Relaxed crystal structures

Ga4Se3S (P21/m), relaxed in r2SCAN+rVV10:
{"group": "P2_1/m", "cell": {"a": 6.425, "b": 3.71, "c": 16.025, "beta": 90.27}, "sites": [["Ga", "2e", 0.0749, 0.75, 0.1709], ["Ga", "2e", 0.5849, 0.25, 0.1712], ["Ga", "2e", 0.0801, 0.75, 0.3229], ["Ga", "2e", 0.5825, 0.25, 0.3228], ["Se", "2e", 0.4121, 0.75, 0.0984], ["S", "2e", 0.9124, 0.25, 0.1071], ["Se", "2e", 0.4153, 0.75, 0.3958], ["Se", "2e", 0.9159, 0.25, 0.3969]]}
